Relaxed structures: BaZr0.75Ti0.25O3/BaTiO3 on PbSnO3(001)

Each layer is strained to the substrate's lattice, and an alloy is one ordered cell. In a superlattice, the layers' middles were held while the interfaces relaxed.

A superlattice of the two layers (Ba24O72Ti14Zr10), relaxed in r2SCAN:
120
Lattice="5.759 0 0 0 5.759 0 0.0001 -0.0002 49.0408" pbc="T T T"
O 5.736 0 1.936
Ba 0.033 2.88 1.95
Ba 2.917 0 1.95
O 2.843 2.879 1.994
Ti 0.153 0 3.921
O 1.369 1.394 3.929
O 4.253 1.481 3.931
Ti 3.037 2.88 3.94
O 4.253 4.278 3.931
O 1.369 4.365 3.929
Ba 2.909 0 5.928
O 5.735 0 5.915
Ba 0.032 2.879 5.928
O 2.853 2.879 5.92
Ti 0 0 7.882
O 1.44 1.44 7.882
O 4.319 1.44 7.882
Ti 2.88 2.88 7.882
O 1.44 4.319 7.882
O 4.319 4.319 7.882
O 0 0 9.853
Ba 2.879 0 9.853
Ba 0 2.879 9.853
O 2.879 2.879 9.853
Ti 0 0 11.823
O 1.44 1.44 11.824
O 4.319 1.44 11.823
Ti 2.88 2.88 11.823
O 1.44 4.319 11.824
O 4.319 4.319 11.823
O 0 0 13.794
Ba 2.88 0 13.794
Ba 0 2.88 13.794
O 2.88 2.88 13.794
Ti 0 0.152 15.77
O 1.395 1.371 15.772
O 4.363 1.37 15.773
Ti 2.879 3.032 15.778
O 1.483 4.252 15.772
O 4.277 4.251 15.773
Ba 2.88 0.063 17.736
O 2.878 2.828 17.738
Ba 0 2.944 17.736
O 0.001 5.707 17.74
Ti 0 0.155 19.704
O 1.403 1.368 19.716
O 4.372 1.386 19.713
Ti 2.879 3.034 19.723
O 1.476 4.247 19.717
O 4.266 4.265 19.714
Ba 2.877 0.038 21.674
O 2.884 2.845 21.674
Ba 0.002 2.916 21.674
O 5.754 5.722 21.662
Zr -0.001 0.003 23.793
O 4.136 1.257 23.83
O 1.258 1.622 23.817
Zr 2.88 2.882 23.845
O 4.501 4.135 23.831
O 1.623 4.5 23.818
O 0.005 5.757 25.918
Ba 0 2.878 25.968
O 2.875 2.878 25.993
Ba 2.88 5.758 25.968
O 1.513 1.456 28.01
O 4.302 1.512 28.007
Ti 2.879 2.878 28.017
O 1.456 4.245 28.01
O 4.246 4.302 28.007
Zr 0 5.758 28.001
Ba 0 2.879 30.046
O 2.88 2.879 30.03
Ba 2.88 5.758 30.046
O 5.758 -0.001 30.089
Zr 0 0 32.201
O 4.113 1.237 32.201
O 1.237 1.646 32.201
Zr 2.88 2.879 32.201
O 4.522 4.113 32.201
O 1.646 4.522 32.201
O 0 0 34.321
Ba 2.88 0 34.365
Ba 0 2.879 34.365
O 2.88 2.879 34.382
Zr 0 0 36.411
O 1.514 1.455 36.411
O 4.304 1.513 36.411
Ti 2.88 2.879 36.411
O 1.455 4.245 36.411
O 4.245 4.303 36.411
O 2.88 2.879 38.44
O 0 0 38.501
Ba 2.88 0 38.457
Ba 0 2.879 38.457
Zr 0 0 40.63
O 4.114 1.239 40.62
O 1.239 1.645 40.62
Zr 2.88 2.879 40.608
O 4.52 4.114 40.62
O 1.645 4.52 40.62
O 5.758 0 42.748
Ba 2.879 0 42.789
Ba 0 2.88 42.789
O 2.879 2.879 42.798
O 1.499 1.468 44.824
O 4.29 1.499 44.824
Ti 2.88 2.88 44.792
O 1.468 4.259 44.824
O 4.259 4.29 44.824
Zr 0 0 44.853
O 2.878 2.879 46.822
Ba 2.88 0.001 46.889
Ba 0.001 2.88 46.889
O 0 -0.001 46.953
O 1.396 1.393 48.939
O 4.364 1.395 48.94
Zr 2.886 2.88 48.917
O 1.398 4.367 48.939
O 4.367 4.359 48.94
Ti 0.008 0.001 48.964
